Relaxed point defects in TaGe4Mo7Si12 (P4/mmm)

Each is one defect in a periodic cell, named by the atoms that it adds and removes. Nearby atoms may have rearranged, and its site needn't be the most stable one. Unless it was free, the lattice is the bulk crystal's, which may come from another functional.

One interstitial H atom (Ge16HMo28Si48Ta4), relaxed in r2SCAN with the lattice free:
97
Lattice="0 -6.6401 0 6.6427 6.6401 0 -16.6068 -16.6003 31.3319" pbc="T T T"
Ta -0.007 -0.018 0.013
Ta 3.333 -0.018 0.013
Ta 3.333 3.302 0.007
Ta 6.636 3.302 0.007
Ge 1.663 -1.673 1.399
Ge 1.663 1.637 1.399
Ge 4.984 1.644 1.393
Ge 4.984 4.96 1.393
Ge 0.003 -3.338 2.912
Ge 0.002 -0.018 2.909
Ge 3.324 -0.018 2.909
Ge 3.323 3.302 2.912
Mo -1.658 -4.999 4.137
Mo -1.658 -1.678 4.137
Mo 1.663 -1.677 4.137
Mo 1.663 1.641 4.137
Si -1.658 -6.658 6.041
Si 0.002 -4.998 6.041
Si -1.658 -3.338 6.041
Si 1.663 -3.338 6.041
Si 0.002 -1.678 6.041
Si 3.324 -1.678 6.041
Si 1.663 -0.018 6.042
Si 3.324 1.642 6.041
Mo -3.319 -6.658 7.96
Mo -3.319 -3.338 7.96
Mo 0.002 -3.338 7.96
Mo 0.002 -0.018 7.96
Si -1.658 -4.998 9.159
Si -1.658 -1.678 9.159
Si 1.663 -1.678 9.159
Si 1.663 1.642 9.159
Si -3.319 -6.658 10.555
Si -3.319 -3.338 10.555
Si 0.002 -3.338 10.555
Si 0.002 -0.018 10.555
Mo -4.98 -8.318 11.798
Mo -4.98 -4.998 11.798
Mo -1.658 -4.998 11.798
Mo -1.658 -1.678 11.798
Si -6.641 -9.978 13.077
Si -6.641 -6.658 13.077
Si -3.319 -6.658 13.077
Si -3.319 -3.338 13.077
Si -4.98 -8.318 14.4
Si -4.98 -4.998 14.4
Si -1.658 -4.998 14.4
Si -1.658 -1.678 14.4
Mo -6.641 -9.978 15.671
Mo -6.64 -6.658 15.671
Mo -3.319 -6.658 15.671
Mo -3.319 -3.338 15.671
Si -8.301 -11.638 16.94
Si -8.301 -8.318 16.94
Si -4.98 -8.318 16.94
Si -4.98 -4.998 16.94
Si -6.641 -9.978 18.262
Si -6.641 -6.658 18.262
Si -3.319 -6.658 18.262
Si -3.319 -3.338 18.262
Mo -8.301 -11.638 19.543
Mo -8.301 -8.318 19.543
Mo -4.98 -8.318 19.543
Mo -4.98 -4.998 19.543
Si -9.962 -13.298 20.785
Si -9.962 -9.978 20.785
Si -6.64 -9.978 20.785
Si -6.64 -6.658 20.785
Si -11.623 -14.958 22.181
Si -11.623 -11.639 22.181
Si -8.301 -11.638 22.181
Si -8.301 -8.318 22.181
Mo -9.961 -13.298 23.38
Mo -9.962 -9.978 23.382
Mo -6.641 -9.978 23.382
Mo -6.642 -6.658 23.38
Si -13.284 -18.279 25.297
Si -11.623 -16.618 25.294
Si -13.284 -14.957 25.297
Si -9.961 -14.957 25.297
Si -11.623 -13.298 25.292
Si -8.301 -13.298 25.302
Si -9.961 -11.639 25.297
Si -8.301 -9.978 25.301
Mo -11.623 -14.952 27.2
Mo -11.623 -11.644 27.2
Mo -8.301 -11.638 27.208
Mo -8.301 -8.319 27.208
Ge -13.252 -16.618 28.398
Ge -9.993 -16.618 28.398
Ge -13.269 -13.298 28.433
Ge -9.976 -13.298 28.433
Ge -14.944 -18.139 29.917
Ge -14.944 -15.098 29.917
Ge -11.623 -14.962 29.965
Ge -11.623 -11.634 29.965
H -14.944 -19.938 30.448
